Relaxed crystal structures

Ag2HgSe2 (C2/m), relaxed in r2SCAN+rVV10:
{"group": "C2/m", "cell": {"a": 6.243, "b": 5.901, "c": 6.709, "beta": 96.59}, "sites": [["Ag", "4e", 0.25, 0.25, 0], ["Hg", "2c", 0, 0, 0.5], ["Se", "4i", 0.3518, 0, 0.7197]]}

Ag2HgSe2 (P21/c), relaxed in r2SCAN+rVV10:
{"group": "P2_1/c", "cell": {"a": 4.221, "b": 8.215, "c": 6.792, "beta": 107.44}, "sites": [["Hg", "2a", 0, 0, 0], ["Ag", "4e", 0.3822, 0.3521, 1.084], ["Se", "4e", 0.7982, 0.1318, 0.2739]]}
